Relaxed surfaces of Cu3SbTe4 (I-42m)

Miller indices refer to the conventional cell with roughly a = 6.1 Å, c = 12.2 Å. A slab's termination, or an adsorbate's site, needn't be the most stable one. Unless it was free, the lattice is the bulk crystal's, which may come from another functional.

A (001) slab (6 Cu, 2 Sb and 8 Te atoms), relaxed in r2SCAN+rVV10:
16
Lattice="6.0491 0 0 0 6.0491 0 0 0 26.2749" pbc="T T F"
Te 4.405 1.279 8.49
Cu 0 3.025 8.483
Te 1.644 4.77 8.49
Cu 0 0 10.045
Sb 3.025 3.025 10.199
Te 1.323 1.354 11.779
Te 4.726 4.695 11.779
Cu 3.025 0 13.102
Cu 0 3.025 13.173
Te 4.348 1.67 14.496
Te 1.702 4.379 14.496
Sb 0 0 16.076
Cu 3.025 3.025 16.23
Cu 3.025 0 17.792
Te 1.381 1.746 17.784
Te 4.668 4.303 17.784

A (001) slab with O added as an adsorbate (6 Cu, 1 O, 2 Sb and 8 Te atoms), relaxed in r2SCAN+rVV10 with the first 11 atoms held:
17
Lattice="6.0491 0 0 0 6.0491 0 0 0 26.2749" pbc="T T F"
Te 4.405 1.279 7.24
Cu 0 3.025 7.233
Te 1.644 4.77 7.24
Cu 0 0 8.795
Sb 3.025 3.025 8.949
Te 1.323 1.354 10.529
Te 4.726 4.695 10.529
Cu 3.025 0 11.852
Cu 0 3.025 11.923
Te 4.348 1.67 13.246
Te 1.702 4.379 13.246
O 1.246 5.752 14.688
Cu 2.952 2.938 14.913
Sb 5.644 0.533 15.482
Cu 2.746 0.513 15.9
Te 4.08 4.569 16.609
Te 1.339 2.387 16.799

A (001) slab with O added as an adsorbate (6 Cu, 1 O, 2 Sb and 8 Te atoms), relaxed in r2SCAN+rVV10 with the first 11 atoms held:
17
Lattice="6.0491 0 0 0 6.0491 0 0 0 26.2749" pbc="T T F"
Te 4.405 1.279 7.24
Cu 0 3.025 7.233
Te 1.644 4.77 7.24
Cu 0 0 8.795
Sb 3.025 3.025 8.949
Te 1.323 1.354 10.529
Te 4.726 4.695 10.529
Cu 3.025 0 11.852
Cu 0 3.025 11.923
Te 4.348 1.67 13.246
Te 1.702 4.379 13.246
Cu 2.757 2.658 14.911
Sb 5.657 5.473 14.987
Cu 2.894 5.016 15.719
O 5.951 3.872 16.264
Te 1.506 0.964 16.379
Te 4.202 3.271 16.946

A (001) slab with S added as an adsorbate (6 Cu, 1 S, 2 Sb and 8 Te atoms), relaxed in r2SCAN+rVV10 with the first 11 atoms held:
17
Lattice="6.0491 0 0 0 6.0491 0 0 0 26.2749" pbc="T T F"
Te 4.405 1.279 7.24
Cu 0 3.025 7.233
Te 1.644 4.77 7.24
Cu 0 0 8.795
Sb 3.025 3.025 8.949
Te 1.323 1.354 10.529
Te 4.726 4.695 10.529
Cu 3.025 0 11.852
Cu 0 3.025 11.923
Te 4.348 1.67 13.246
Te 1.702 4.379 13.246
Cu 2.332 0.235 14.833
Cu 2.807 2.775 14.926
Sb 5.571 5.828 15.115
Te 0.979 1.856 16.491
S 3.496 5.958 16.735
Te 4.408 3.541 16.811

A (001) slab with S added as an adsorbate (6 Cu, 1 S, 2 Sb and 8 Te atoms), relaxed in r2SCAN+rVV10 with the first 11 atoms held:
17
Lattice="6.0491 0 0 0 6.0491 0 0 0 26.2749" pbc="T T F"
Te 4.405 1.279 7.24
Cu 0 3.025 7.233
Te 1.644 4.77 7.24
Cu 0 0 8.795
Sb 3.025 3.025 8.949
Te 1.323 1.354 10.529
Te 4.726 4.695 10.529
Cu 3.025 0 11.852
Cu 0 3.025 11.923
Te 4.348 1.67 13.246
Te 1.702 4.379 13.246
Sb 5.877 5.921 14.85
Cu 3.029 3.024 14.929
Te 1.349 1.632 16.369
Te 4.463 3.928 16.804
Cu 2.446 5.66 17.171
S 2.782 4.064 18.535

A (001) slab with S added as an adsorbate (6 Cu, 1 S, 2 Sb and 8 Te atoms), relaxed in r2SCAN+rVV10 with the first 11 atoms held:
17
Lattice="6.0491 0 0 0 6.0491 0 0 0 26.2749" pbc="T T F"
Te 4.405 1.279 7.24
Cu 0 3.025 7.233
Te 1.644 4.77 7.24
Cu 0 0 8.795
Sb 3.025 3.025 8.949
Te 1.323 1.354 10.529
Te 4.726 4.695 10.529
Cu 3.025 0 11.852
Cu 0 3.025 11.923
Te 4.348 1.67 13.246
Te 1.702 4.379 13.246
Cu 3.025 0 14.789
Sb 0 0 15.016
Cu 3.025 3.025 14.978
Te 1.262 2.092 16.621
Te 4.788 3.957 16.621
S 3.025 0 16.986

A (001) slab (6 Cu, 2 Sb and 8 Te atoms), relaxed in r2SCAN+rVV10 with the first 11 atoms held:
16
Lattice="6.0491 0 0 0 6.0491 0 0 0 26.2749" pbc="T T F"
Te 4.405 1.279 7.24
Cu 0 3.025 7.233
Te 1.644 4.77 7.24
Cu 0 0 8.795
Sb 3.025 3.025 8.949
Te 1.323 1.354 10.529
Te 4.726 4.695 10.529
Cu 3.025 0 11.852
Cu 0 3.025 11.923
Te 4.348 1.67 13.246
Te 1.702 4.379 13.246
Sb 0.037 0.053 14.898
Cu 3.023 3.071 14.975
Cu 3.435 0.685 15.664
Te 4.437 4.597 16.539
Te 1.39 1.811 16.586

A (001) slab with O added as an adsorbate (6 Cu, 1 O, 2 Sb and 8 Te atoms), relaxed in HSE06+D4 with the first 11 atoms held:
17
Lattice="6.0491 0 0 0 6.0491 0 0 0 26.2749" pbc="T T F"
Te 4.405 1.279 7.24
Cu 0 3.025 7.233
Te 1.644 4.77 7.24
Cu 0 0 8.795
Sb 3.025 3.025 8.949
Te 1.323 1.354 10.529
Te 4.726 4.695 10.529
Cu 3.025 0 11.852
Cu 0 3.025 11.923
Te 4.348 1.67 13.246
Te 1.702 4.379 13.246
O 1.254 5.709 14.676
Cu 2.922 2.945 14.96
Sb 5.657 0.505 15.325
Cu 2.7 0.471 16.06
Te 4.227 4.638 16.581
Te 1.132 2.269 16.773
